Relaxed structures from a DFT study of Al on Si's site at the Si core of the basal 90° Shockley partial in SiC (P63mc)

They can include metastable forms and reference structures, such as a clean host or a free molecule. Learned potentials proposed many of the starting structures, and made any amorphous part.

The defect in the dipole's cell (AlC448Si447, charge -1), relaxed in r2SCAN:
896
Lattice="19.5527 -20.1928 -1.5565 17.7566 20.1928 1.5522 0 0 12.3107" pbc="T T T"
Si 8.975 -2.386 -0.185
C 8.89 -5.504 -0.064
C 17.582 -17.965 -0.014
Si 19.37 -17.343 -0.01
C 19.456 -15.449 -0.011
Si 15.937 -14.797 -0.013
Si 21.243 -14.824 -0.012
C 15.97 -12.905 -0.012
C 21.284 -12.921 -0.013
Si 14.204 -12.277 -0.013
Si 19.512 -12.288 -0.012
Si 24.853 -12.309 -0.02
C 14.205 -10.402 -0.013
C 19.521 -10.395 -0.012
C 24.866 -10.398 -0.014
Si 12.429 -9.792 -0.015
Si 17.742 -9.765 -0.011
Si 23.084 -9.755 -0.012
Si 28.433 -9.759 -0.016
C 12.412 -7.916 -0.02
C 17.721 -7.872 -0.011
C 23.075 -7.846 -0.009
C 28.443 -7.833 -0.008
Si 8.884 -7.354 -0.036
Si 14.171 -7.283 -0.013
Si 19.49 -7.24 -0.009
Si 24.858 -7.197 -0.008
Si 30.236 -7.204 -0.016
C 14.13 -5.405 -0.009
C 19.436 -5.35 -0.007
C 24.828 -5.29 -0.002
C 30.264 -5.292 -0.018
Si 10.645 -4.887 -0.02
Si 5.41 -4.812 -0.022
Si 15.875 -4.748 -0.007
Si 21.203 -4.704 -0.008
Si 32.084 -4.689 -0.01
Si 26.621 -4.623 0.036
C 10.653 -3.056 -0.01
C 5.492 -2.926 -0.019
C 15.773 -2.857 0.001
C 21.085 -2.81 -0.011
C 32.172 -2.789 -0.015
Si 13.989 -2.254 0.003
Si 3.792 -2.238 0.01
Si 19.267 -2.196 -0.005
Si 24.649 -2.107 0.015
Si 30.382 -2.105 -0.026
C 13.784 -0.366 0.027
C 19.051 -0.311 -0.002
C 36.015 -0.304 -0.007
C 26.563 -2.709 0.103
C 4.057 -0.345 0.07
Si 5.933 0.243 0.122
Si 11.991 0.229 0.07
Si 27.162 0.526 0.367
Si 9.406 0.204 1.201
C 8.073 -3.027 1.362
Si 25.073 0.537 1.412
C 8.968 2.095 1.413
C 20.234 -17.98 1.533
C 22.121 -15.466 1.529
C 16.807 -15.432 1.526
Si 23.92 -14.85 1.521
Si 18.583 -14.809 1.526
C 13.325 -12.883 1.527
C 18.623 -12.912 1.526
C 23.954 -12.939 1.521
Si 16.855 -12.283 1.526
Si 22.178 -12.295 1.525
C 11.549 -10.41 1.525
C 16.86 -10.398 1.526
C 22.191 -10.394 1.527
C 27.54 -10.409 1.523
Si 9.773 -9.807 1.522
Si 15.084 -9.777 1.526
Si 20.408 -9.761 1.528
Si 25.761 -9.753 1.525
C 9.765 -7.941 1.51
C 15.063 -7.893 1.525
C 20.391 -7.862 1.529
C 25.763 -7.833 1.53
Si 11.53 -7.325 1.525
Si 16.824 -7.256 1.528
Si 22.168 -7.224 1.53
Si 27.551 -7.188 1.536
C 6.258 -5.455 1.515
C 11.509 -5.463 1.528
C 16.772 -5.371 1.531
C 22.118 -5.33 1.532
Si 8.03 -4.877 1.456
Si 13.242 -4.787 1.529
Si 18.527 -4.725 1.532
Si 23.893 -4.673 1.534
Si 29.387 -4.656 1.535
C 2.892 -2.871 1.541
C 13.168 -2.896 1.541
C 18.411 -2.832 1.535
C 23.772 -2.781 1.536
C 29.459 -2.763 1.537
Si 6.374 -2.358 1.526
Si 11.397 -2.311 1.526
Si 16.61 -2.216 1.541
Si 21.938 -2.172 1.534
Si 33.121 -2.172 1.528
C 1.349 -0.317 1.55
C 21.678 -0.292 1.534
C 33.374 -0.282 1.505
Si 19.888 0.329 1.542
Si 35.166 0.335 1.526
Si 29.933 0.389 1.521
C 14.38 2.178 1.55
C 19.72 2.222 1.543
Si 5.182 2.797 1.544
Si 10.752 2.758 1.515
Si 16.153 2.822 1.546
Si 21.466 2.866 1.54
Si 31.855 2.89 1.54
C 5.249 4.698 1.535
C 10.688 4.66 1.53
C 16.066 4.713 1.542
C 21.393 4.751 1.545
C 31.921 4.779 1.541
Si 7.056 5.309 1.508
Si 12.469 5.316 1.539
Si 17.838 5.355 1.542
Si 23.146 5.404 1.549
Si 28.424 5.454 1.544
C 7.078 7.23 1.526
C 12.444 7.226 1.541
C 17.797 7.251 1.543
C 23.116 7.285 1.546
C 28.425 7.323 1.541
Si 10.655 7.855 1.538
Si 16.013 7.87 1.543
Si 21.341 7.887 1.544
Si 26.65 7.915 1.546
C 10.658 9.771 1.542
C 16.007 9.764 1.544
C 21.328 9.766 1.542
C 26.644 9.778 1.537
Si 14.23 10.402 1.544
Si 19.558 10.396 1.543
Si 24.868 10.383 1.539
C 14.253 12.308 1.547
C 19.572 12.287 1.544
C 24.866 12.252 1.534
Si 16.041 12.93 1.547
Si 21.348 12.899 1.542
C 16.098 14.823 1.549
C 21.391 14.781 1.543
Si 17.893 15.45 1.549
C 27.56 -5.275 1.55
Si 27.663 -2.095 1.605
C 11.155 -0.421 1.592
C 16.389 -0.331 1.558
Si 3.154 0.303 1.567
Si 14.57 0.285 1.583
C 3.355 2.194 1.55
C 30.082 2.286 1.555
C 24.903 2.392 1.552
Si 26.66 2.986 1.592
C 26.662 4.847 1.57
C 18.008 17.346 1.555
Si 16.258 17.995 1.552
C 28.162 -0.243 1.733
C 6.747 -0.522 1.758
C 8.279 -0.527 2.471
Si 8.809 -2.357 2.905
Si 8.883 -7.34 3.044
C 8.879 -5.479 3.019
Si 10.619 -4.832 3.049
Si 24.679 -2.116 3.044
C 24.39 -0.236 3.004
C 30.823 -0.249 3.018
Si 7.942 2.72 2.971
C 7.954 4.642 3.026
C 17.577 -17.964 3.065
Si 19.366 -17.341 3.069
C 19.453 -15.448 3.066
Si 15.948 -14.784 3.066
Si 21.241 -14.822 3.065
C 15.977 -12.897 3.066
C 21.282 -12.92 3.064
Si 14.207 -12.279 3.067
Si 19.51 -12.288 3.066
Si 24.855 -12.311 3.058
C 14.207 -10.404 3.065
C 19.52 -10.396 3.066
C 24.867 -10.399 3.064
Si 12.432 -9.796 3.063
Si 17.741 -9.767 3.066
Si 23.085 -9.755 3.066
Si 28.433 -9.76 3.065
C 12.418 -7.926 3.058
C 17.719 -7.874 3.067
C 23.076 -7.845 3.068
C 28.444 -7.834 3.075
Si 14.173 -7.284 3.062
Si 19.489 -7.241 3.068
Si 24.86 -7.198 3.069
Si 30.236 -7.205 3.077
C 14.133 -5.406 3.064
C 19.434 -5.352 3.071
C 24.832 -5.29 3.07
C 30.265 -5.29 3.087
Si 5.41 -4.818 3.064
Si 15.874 -4.746 3.07
Si 21.2 -4.706 3.071
Si 32.09 -4.696 3.076
Si 26.623 -4.619 3.076
C 5.498 -2.94 3.072
C 10.576 -2.936 3.056
C 15.77 -2.853 3.078
C 21.077 -2.815 3.072
C 32.187 -2.803 3.08
C 26.57 -2.69 3.077
Si 3.787 -2.248 3.08
Si 13.98 -2.248 3.085
Si 19.263 -2.198 3.075
Si 30.414 -2.11 3.072
C 13.698 -0.366 3.14
C 3.975 -0.349 3.109
C 19.04 -0.314 3.075
C 36.011 -0.302 3.075
Si 5.767 0.241 3.145
Si 0.508 0.321 3.093
Si 17.245 0.311 3.087
Si 22.546 0.36 3.05
Si 32.567 0.359 3.052
C 6.069 2.131 3.067
C 11.662 2.12 3.086
C 17.067 2.205 3.082
C 22.349 2.248 3.081
C 32.711 2.255 3.075
C 27.525 2.377 3.141
Si 2.488 2.831 3.092
Si 13.453 2.783 3.089
Si 18.823 2.844 3.079
Si 24.067 2.932 3.099
Si 34.484 2.869 3.075
Si 29.275 2.995 3.089
C 13.376 4.681 3.08
C 18.738 4.731 3.081
C 24.026 4.805 3.099
C 29.299 4.851 3.08
Si 9.759 5.28 3.065
Si 15.157 5.335 3.082
Si 20.499 5.374 3.082
Si 25.782 5.444 3.102
Si 31.068 5.433 3.08
C 9.758 7.208 3.075
C 15.122 7.239 3.082
C 20.461 7.264 3.082
C 25.768 7.314 3.088
Si 7.978 7.864 3.069
Si 13.333 7.861 3.082
Si 18.683 7.878 3.081
Si 23.993 7.904 3.084
Si 29.309 7.916 3.08
C 13.332 9.766 3.083
C 18.672 9.766 3.082
C 23.983 9.772 3.079
Si 11.553 10.42 3.082
Si 16.899 10.399 3.083
Si 22.211 10.391 3.08
C 11.57 12.342 3.086
C 16.92 12.297 3.085
C 22.217 12.271 3.08
Si 18.7 12.918 3.084
Si 23.991 12.868 3.073
Si 13.367 12.952 3.085
C 13.415 14.849 3.087
C 18.756 14.808 3.087
Si 20.54 15.428 3.084
Si 15.224 15.467 3.088
C 15.334 17.364 3.09
Si 18.914 17.98 3.094
Si 11.821 0.22 3.187
Si 27.875 0.562 3.435
Si 8.34 0.213 4.293
C 8.059 -3.007 4.495
Si 29.972 0.537 4.477
C 8.796 2.082 4.502
C 20.233 -17.978 4.606
Si 22.037 -17.359 4.61
C 22.12 -15.464 4.603
C 16.805 -15.434 4.605
Si 18.582 -14.81 4.606
Si 23.919 -14.849 4.596
C 13.323 -12.889 4.606
C 18.623 -12.913 4.605
C 23.954 -12.938 4.597
Si 16.856 -12.282 4.606
Si 22.178 -12.295 4.602
C 11.55 -10.41 4.602
C 16.86 -10.397 4.606
C 22.191 -10.394 4.604
C 27.539 -10.411 4.6
Si 9.774 -9.809 4.597
Si 15.084 -9.775 4.604
Si 20.409 -9.76 4.605
Si 25.761 -9.752 4.603
C 9.766 -7.944 4.583
C 15.062 -7.891 4.603
C 20.393 -7.86 4.607
C 25.761 -7.83 4.608
Si 11.529 -7.323 4.588
Si 16.824 -7.256 4.606
Si 22.17 -7.221 4.607
Si 27.546 -7.177 4.613
C 6.258 -5.462 4.597
C 11.508 -5.458 4.581
C 16.771 -5.371 4.609
C 22.125 -5.325 4.609
C 27.536 -5.246 4.625
Si 8.022 -4.868 4.556
Si 13.249 -4.798 4.603
Si 18.526 -4.725 4.61
Si 23.904 -4.667 4.608
Si 29.34 -4.601 4.612
C 2.894 -2.865 4.621
C 13.182 -2.918 4.613
C 18.41 -2.833 4.614
C 23.806 -2.766 4.6
C 29.339 -2.629 4.608
Si 11.416 -2.364 4.626
Si 6.378 -2.299 4.608
Si 16.611 -2.217 4.617
Si 21.95 -2.171 4.604
Si 33.131 -2.173 4.61
C 1.365 -0.317 4.641
C 16.403 -0.331 4.625
C 21.686 -0.292 4.583
C 33.372 -0.282 4.604
Si 14.595 0.287 4.641
Si 19.89 0.328 4.604
Si 35.164 0.336 4.616
Si 25.11 0.388 4.595
C 3.369 2.189 4.634
C 14.396 2.18 4.623
C 19.716 2.221 4.617
C 24.952 2.288 4.629
C 30.14 2.391 4.619
Si 10.683 2.685 4.598
Si 5.202 2.783 4.627
Si 16.161 2.825 4.621
Si 21.461 2.865 4.617
Si 31.889 2.934 4.617
C 10.655 4.62 4.61
C 5.256 4.688 4.615
C 16.071 4.714 4.62
C 21.39 4.752 4.62
C 26.659 4.837 4.643
C 31.94 4.808 4.617
Si 7.063 5.295 4.588
Si 12.452 5.296 4.616
Si 17.84 5.357 4.62
Si 23.139 5.418 4.626
Si 28.424 5.445 4.629
C 7.08 7.222 4.604
C 12.436 7.215 4.618
C 17.799 7.252 4.621
C 23.112 7.293 4.623
C 28.425 7.317 4.621
Si 10.653 7.855 4.614
Si 16.014 7.871 4.62
Si 21.339 7.891 4.621
Si 26.65 7.915 4.623
C 10.658 9.772 4.619
C 16.007 9.765 4.621
C 21.326 9.768 4.62
C 26.644 9.777 4.614
Si 14.23 10.405 4.621
Si 19.557 10.397 4.621
Si 24.869 10.385 4.616
C 14.253 12.31 4.624
C 19.572 12.287 4.622
C 24.867 12.256 4.611
Si 16.041 12.931 4.624
Si 21.347 12.898 4.62
C 16.098 14.824 4.626
C 21.39 14.779 4.621
Si 17.893 15.451 4.626
C 18.009 17.349 4.632
Si 16.257 17.995 4.63
Si 27.373 -2.058 4.671
C 6.595 -0.402 4.687
Si 3.182 0.298 4.667
Si 26.667 2.973 4.669
C 11.025 -0.534 4.836
C 26.876 -0.228 4.775
C 9.483 -0.554 5.513
Si 8.975 -2.386 5.97
C 17.581 -17.965 6.141
Si 19.369 -17.343 6.146
C 19.456 -15.449 6.144
Si 15.936 -14.798 6.143
Si 21.243 -14.824 6.143
C 15.97 -12.905 6.143
C 21.284 -12.921 6.142
Si 14.205 -12.277 6.143
Si 19.512 -12.288 6.143
Si 24.853 -12.309 6.135
C 14.205 -10.401 6.142
C 19.521 -10.395 6.144
C 24.865 -10.398 6.141
Si 12.429 -9.792 6.14
Si 17.742 -9.766 6.144
Si 23.084 -9.754 6.143
Si 28.433 -9.759 6.14
C 12.412 -7.916 6.136
C 17.721 -7.872 6.145
C 23.076 -7.845 6.146
C 28.443 -7.832 6.147
Si 8.884 -7.354 6.12
Si 14.171 -7.283 6.143
Si 19.49 -7.24 6.146
Si 24.858 -7.196 6.148
Si 30.236 -7.204 6.139
C 8.89 -5.504 6.092
C 14.13 -5.405 6.146
C 19.436 -5.35 6.148
C 30.264 -5.291 6.135
Si 10.645 -4.887 6.136
Si 5.41 -4.812 6.134
Si 15.875 -4.748 6.149
Si 21.202 -4.705 6.148
Si 32.083 -4.688 6.145
C 10.653 -3.056 6.146
C 5.492 -2.926 6.136
C 21.085 -2.81 6.146
C 32.17 -2.786 6.139
Si 30.38 -2.102 6.131
C 24.231 -0.26 6.105
C 36.017 -0.303 6.149
C 30.671 -0.216 6.074
Si 22.49 0.351 6.132
Si 32.504 0.369 6.123
C 11.688 2.121 6.142
Si 7.953 2.723 6.09
C 7.958 4.645 6.125
Si 9.759 5.283 6.144
Si 7.978 7.864 6.147
C 24.828 -5.288 6.153
Si 26.619 -4.616 6.185
C 15.773 -2.857 6.157
C 26.559 -2.692 6.239
Si 13.989 -2.254 6.158
Si 3.792 -2.238 6.166
Si 19.266 -2.197 6.151
Si 24.644 -2.114 6.168
C 13.784 -0.366 6.183
C 4.058 -0.345 6.226
C 19.052 -0.312 6.155
Si 11.991 0.229 6.226
Si 0.501 0.322 6.167
Si 17.241 0.311 6.167
C 6.1 2.141 6.183
C 17.066 2.204 6.163
C 22.342 2.248 6.151
C 32.701 2.257 6.154
C 27.507 2.362 6.217
Si 13.465 2.795 6.153
Si 18.824 2.841 6.16
Si 24.065 2.935 6.154
Si 29.263 2.943 6.176
Si 34.479 2.866 6.158
C 13.381 4.688 6.156
C 18.739 4.729 6.16
C 24.024 4.807 6.155
C 29.292 4.821 6.166
Si 15.16 5.339 6.157
Si 20.501 5.372 6.161
Si 25.78 5.449 6.174
Si 31.061 5.422 6.159
C 9.759 7.21 6.152
C 15.123 7.24 6.158
C 20.462 7.263 6.16
C 25.766 7.317 6.162
Si 13.334 7.86 6.156
Si 18.683 7.878 6.16
Si 23.993 7.905 6.161
Si 29.309 7.918 6.158
C 13.334 9.764 6.158
C 18.672 9.765 6.16
C 23.982 9.773 6.156
Si 11.556 10.415 6.159
Si 16.899 10.399 6.161
Si 22.211 10.391 6.158
C 11.576 12.33 6.164
C 16.919 12.297 6.162
C 22.217 12.271 6.157
Si 13.37 12.949 6.165
Si 18.7 12.919 6.162
Si 23.992 12.865 6.152
C 13.421 14.847 6.168
C 18.755 14.809 6.164
Si 20.54 15.43 6.163
Si 15.227 15.467 6.166
C 15.34 17.363 6.169
Si 18.916 17.98 6.175
Si 5.933 0.243 6.277
Si 27.174 0.538 6.503
Si 9.406 0.204 7.357
C 8.073 -3.028 7.518
Si 8.03 -4.877 7.612
Si 25.088 0.542 7.559
C 8.968 2.095 7.568
C 20.233 -17.98 7.688
C 22.12 -15.466 7.684
C 16.807 -15.433 7.681
Si 23.919 -14.85 7.677
Si 18.583 -14.809 7.681
C 13.327 -12.881 7.682
C 18.624 -12.912 7.681
C 23.954 -12.939 7.676
Si 16.856 -12.282 7.681
Si 22.178 -12.295 7.68
C 11.549 -10.41 7.681
C 16.86 -10.398 7.681
C 22.191 -10.394 7.682
C 27.54 -10.409 7.678
Si 9.773 -9.809 7.678
Si 15.084 -9.777 7.681
Si 20.408 -9.761 7.683
Si 25.761 -9.752 7.681
C 9.765 -7.942 7.666
C 15.063 -7.893 7.68
C 20.391 -7.861 7.685
C 25.762 -7.832 7.685
Si 11.53 -7.326 7.68
Si 16.824 -7.256 7.684
Si 22.168 -7.224 7.685
Si 27.55 -7.184 7.691
C 6.258 -5.456 7.67
C 11.509 -5.464 7.684
C 16.772 -5.371 7.687
C 22.119 -5.33 7.687
C 27.558 -5.269 7.702
Si 13.242 -4.787 7.684
Si 18.527 -4.725 7.687
Si 23.894 -4.673 7.69
Si 29.389 -4.656 7.691
C 2.891 -2.871 7.696
C 13.168 -2.896 7.697
C 18.412 -2.832 7.69
C 23.776 -2.78 7.692
C 29.465 -2.771 7.691
Si 6.374 -2.358 7.681
Si 11.397 -2.311 7.681
Si 16.611 -2.216 7.697
Si 21.941 -2.173 7.69
Si 33.118 -2.171 7.684
Si 27.673 -2.083 7.741
C 11.155 -0.421 7.747
C 1.348 -0.317 7.706
C 16.39 -0.331 7.714
C 21.69 -0.291 7.688
C 33.369 -0.28 7.656
Si 3.153 0.303 7.723
Si 14.57 0.285 7.738
Si 19.894 0.329 7.697
Si 35.163 0.336 7.679
Si 29.917 0.381 7.669
C 3.355 2.194 7.706
C 14.381 2.178 7.705
C 19.723 2.221 7.697
C 30.079 2.282 7.71
C 24.907 2.394 7.702
Si 5.182 2.797 7.699
Si 10.752 2.758 7.67
Si 16.153 2.822 7.701
Si 21.47 2.865 7.696
Si 31.849 2.888 7.699
C 5.249 4.698 7.69
C 10.688 4.66 7.686
C 16.067 4.713 7.698
C 21.395 4.751 7.7
C 31.92 4.778 7.697
C 26.657 4.865 7.714
Si 7.056 5.309 7.663
Si 12.469 5.316 7.694
Si 17.838 5.355 7.698
Si 23.148 5.403 7.705
Si 28.424 5.456 7.704
C 7.078 7.23 7.682
C 12.444 7.226 7.696
C 17.797 7.251 7.698
C 23.118 7.285 7.701
C 28.426 7.325 7.696
Si 10.655 7.855 7.693
Si 16.013 7.87 7.698
Si 21.342 7.887 7.699
Si 26.65 7.914 7.701
C 10.658 9.772 7.697
C 16.007 9.764 7.699
C 21.328 9.766 7.697
C 26.644 9.778 7.692
Si 14.23 10.403 7.699
Si 19.558 10.396 7.698
Si 24.868 10.383 7.694
C 14.253 12.308 7.703
C 19.573 12.287 7.7
C 24.866 12.252 7.69
Si 16.041 12.93 7.702
Si 21.348 12.899 7.697
C 16.098 14.823 7.705
C 21.391 14.781 7.698
Si 17.893 15.45 7.705
C 18.009 17.346 7.71
Si 16.258 17.995 7.708
C 28.181 -0.279 7.773
Si 26.664 3.006 7.756
C 6.747 -0.522 7.913
C 8.279 -0.527 8.627
Si 8.809 -2.357 9.06
Si 7.941 2.72 9.127
C 17.576 -17.965 9.22
Si 19.365 -17.342 9.224
C 19.453 -15.448 9.221
Si 15.948 -14.783 9.221
Si 21.24 -14.823 9.221
C 15.979 -12.896 9.222
C 21.282 -12.92 9.219
Si 14.208 -12.279 9.222
Si 19.51 -12.288 9.221
Si 24.855 -12.31 9.213
C 14.207 -10.404 9.221
C 19.52 -10.396 9.222
C 24.867 -10.399 9.219
Si 12.432 -9.796 9.219
Si 17.741 -9.767 9.222
Si 23.085 -9.755 9.221
Si 28.433 -9.758 9.22
C 12.418 -7.926 9.214
C 17.72 -7.874 9.223
C 23.077 -7.845 9.224
C 28.443 -7.832 9.23
Si 8.883 -7.341 9.2
Si 14.173 -7.284 9.218
Si 19.489 -7.241 9.224
Si 24.86 -7.196 9.224
Si 30.236 -7.204 9.233
C 8.879 -5.479 9.175
C 14.133 -5.406 9.219
C 19.435 -5.351 9.226
C 24.833 -5.288 9.226
C 30.265 -5.293 9.243
Si 5.41 -4.818 9.22
Si 10.619 -4.832 9.204
Si 15.874 -4.746 9.226
Si 21.201 -4.706 9.226
Si 32.088 -4.695 9.231
Si 26.626 -4.612 9.231
C 5.498 -2.94 9.228
C 10.576 -2.937 9.211
C 15.77 -2.853 9.233
C 21.08 -2.814 9.228
C 32.187 -2.804 9.235
C 26.576 -2.684 9.228
Si 3.787 -2.248 9.235
Si 13.98 -2.248 9.24
Si 19.265 -2.198 9.23
Si 24.691 -2.113 9.201
Si 30.411 -2.107 9.229
C 19.043 -0.314 9.229
C 30.821 -0.253 9.165
C 36.006 -0.302 9.23
C 24.408 -0.233 9.158
Si 0.505 0.321 9.248
Si 17.247 0.311 9.241
Si 22.559 0.361 9.207
Si 32.554 0.358 9.207
C 6.069 2.131 9.222
C 11.662 2.12 9.241
C 17.068 2.205 9.237
C 22.351 2.248 9.236
C 32.71 2.254 9.23
Si 2.487 2.831 9.247
Si 13.453 2.783 9.245
Si 18.825 2.843 9.234
Si 34.481 2.868 9.231
Si 29.256 2.983 9.25
C 7.954 4.642 9.181
C 13.376 4.681 9.236
C 18.74 4.731 9.236
C 29.304 4.851 9.236
Si 9.759 5.28 9.22
Si 15.157 5.335 9.237
Si 20.501 5.374 9.237
Si 31.067 5.433 9.236
C 9.758 7.208 9.23
C 15.122 7.239 9.237
C 20.462 7.263 9.237
C 25.768 7.315 9.244
Si 7.978 7.864 9.225
Si 13.333 7.861 9.237
Si 18.683 7.878 9.237
Si 23.994 7.904 9.24
Si 29.31 7.916 9.236
C 13.332 9.767 9.238
C 18.672 9.765 9.237
C 23.983 9.772 9.234
Si 11.553 10.42 9.237
Si 16.899 10.399 9.238
Si 22.212 10.391 9.236
C 11.57 12.342 9.241
C 16.92 12.297 9.24
C 22.217 12.271 9.235
Si 18.7 12.918 9.239
Si 23.991 12.868 9.228
Si 13.367 12.952 9.24
C 13.414 14.85 9.242
C 18.755 14.808 9.242
Si 20.54 15.428 9.24
Si 15.223 15.468 9.243
C 15.333 17.365 9.244
Si 18.913 17.98 9.25
C 13.698 -0.366 9.295
C 3.975 -0.35 9.265
Si 5.767 0.241 9.301
Si 11.821 0.22 9.342
C 27.508 2.438 9.28
Si 24.073 2.927 9.257
C 24.029 4.803 9.255
Si 25.784 5.445 9.259
Al 27.819 0.528 9.564
Si 8.34 0.213 10.448
C 9.766 -7.944 10.738
Si 11.529 -7.323 10.744
C 11.508 -5.458 10.737
Si 8.022 -4.868 10.711
C 8.059 -3.007 10.651
C 21.689 -0.291 10.737
Si 29.951 0.519 10.657
C 8.796 2.082 10.658
Si 7.063 5.295 10.743
C 20.232 -17.978 10.761
Si 22.037 -17.359 10.765
C 22.12 -15.464 10.758
C 16.806 -15.435 10.761
Si 18.582 -14.81 10.762
Si 23.919 -14.849 10.752
C 13.322 -12.89 10.761
C 18.624 -12.913 10.761
C 23.954 -12.938 10.752
Si 16.856 -12.282 10.761
Si 22.178 -12.295 10.757
C 11.55 -10.41 10.757
C 16.86 -10.397 10.761
C 22.191 -10.394 10.759
C 27.539 -10.41 10.755
Si 9.774 -9.809 10.752
Si 15.084 -9.775 10.759
Si 20.409 -9.76 10.761
Si 25.761 -9.752 10.758
C 15.062 -7.891 10.759
C 20.393 -7.859 10.762
C 25.761 -7.83 10.764
Si 16.824 -7.256 10.761
Si 22.171 -7.22 10.763
Si 27.546 -7.175 10.768
C 6.258 -5.462 10.752
C 16.772 -5.371 10.764
C 22.126 -5.324 10.764
C 27.536 -5.246 10.782
Si 13.249 -4.798 10.758
Si 18.527 -4.725 10.765
Si 23.907 -4.664 10.763
Si 29.341 -4.598 10.768
C 2.894 -2.865 10.776
C 13.182 -2.918 10.768
C 18.41 -2.833 10.769
C 23.812 -2.763 10.756
C 29.34 -2.633 10.767
Si 11.416 -2.364 10.781
Si 6.378 -2.299 10.763
Si 16.612 -2.217 10.772
Si 21.954 -2.169 10.76
Si 33.129 -2.174 10.764
Si 27.364 -2.053 10.841
C 6.595 -0.402 10.842
C 1.363 -0.317 10.796
C 16.403 -0.331 10.779
C 33.365 -0.283 10.761
Si 3.181 0.298 10.822
Si 14.595 0.287 10.795
Si 19.892 0.328 10.758
Si 35.158 0.336 10.771
Si 25.121 0.379 10.769
C 3.369 2.189 10.789
C 14.397 2.18 10.778
C 19.717 2.221 10.772
C 24.95 2.285 10.79
C 30.143 2.391 10.777
Si 10.683 2.685 10.754
Si 5.202 2.783 10.782
Si 16.161 2.825 10.776
Si 21.462 2.865 10.772
Si 31.884 2.932 10.772
Si 26.669 2.969 10.81
C 10.655 4.62 10.765
C 5.256 4.688 10.77
C 16.071 4.714 10.775
C 21.391 4.752 10.776
C 26.656 4.841 10.807
C 31.944 4.81 10.773
Si 12.452 5.296 10.771
Si 17.84 5.356 10.775
Si 23.142 5.416 10.781
Si 28.423 5.442 10.782
C 7.08 7.222 10.759
C 12.435 7.215 10.773
C 17.799 7.252 10.776
C 23.113 7.292 10.778
C 28.425 7.316 10.777
Si 10.653 7.856 10.77
Si 16.014 7.871 10.775
Si 21.34 7.89 10.776
Si 26.651 7.912 10.78
C 10.658 9.772 10.774
C 16.007 9.765 10.776
C 21.327 9.768 10.775
C 26.644 9.775 10.77
Si 14.23 10.405 10.776
Si 19.557 10.397 10.776
Si 24.869 10.384 10.772
C 14.252 12.31 10.779
C 19.572 12.287 10.777
C 24.868 12.256 10.767
Si 16.041 12.931 10.779
Si 21.347 12.898 10.775
C 16.098 14.824 10.781
C 21.39 14.779 10.776
Si 17.893 15.451 10.782
C 18.007 17.349 10.787
Si 16.255 17.995 10.785
C 11.025 -0.534 10.991
C 26.832 -0.279 11.024
C 9.483 -0.554 11.668
Si 7.953 2.723 12.245
C 24.213 -0.256 12.273
C 30.682 -0.224 12.255
Si 0.5 0.322 12.322
Si 17.24 0.311 12.321
Si 22.482 0.353 12.292
Si 32.502 0.365 12.284
C 6.1 2.141 12.338
C 11.688 2.121 12.297
C 17.065 2.204 12.318
C 22.339 2.249 12.309
C 32.702 2.254 12.31
Si 13.465 2.795 12.308
Si 18.824 2.841 12.314
Si 24.064 2.934 12.308
Si 29.263 2.938 12.321
Si 34.479 2.865 12.312
C 7.958 4.645 12.281
C 13.381 4.688 12.311
C 18.739 4.729 12.315
C 24.024 4.806 12.314
C 29.291 4.819 12.322
Si 9.759 5.284 12.3
Si 15.16 5.339 12.312
Si 20.501 5.373 12.315
Si 25.781 5.444 12.334
Si 31.06 5.42 12.311
C 9.759 7.21 12.307
C 15.123 7.24 12.313
C 20.462 7.263 12.315
C 25.767 7.314 12.323
Si 7.978 7.864 12.302
Si 13.334 7.86 12.311
Si 18.683 7.878 12.315
Si 23.993 7.903 12.317
Si 29.309 7.917 12.313
C 13.334 9.764 12.313
C 18.672 9.765 12.315
C 23.983 9.772 12.312
Si 11.556 10.415 12.314
Si 16.899 10.399 12.316
Si 22.211 10.39 12.313
C 11.576 12.33 12.319
C 16.919 12.297 12.318
C 22.217 12.271 12.313
Si 13.37 12.949 12.32
Si 18.7 12.919 12.317
Si 23.992 12.865 12.307
C 13.421 14.845 12.323
C 18.755 14.809 12.319
Si 20.54 15.43 12.318
Si 15.226 15.466 12.322
C 15.339 17.363 12.325
Si 18.915 17.98 12.33
C 27.507 2.35 12.375
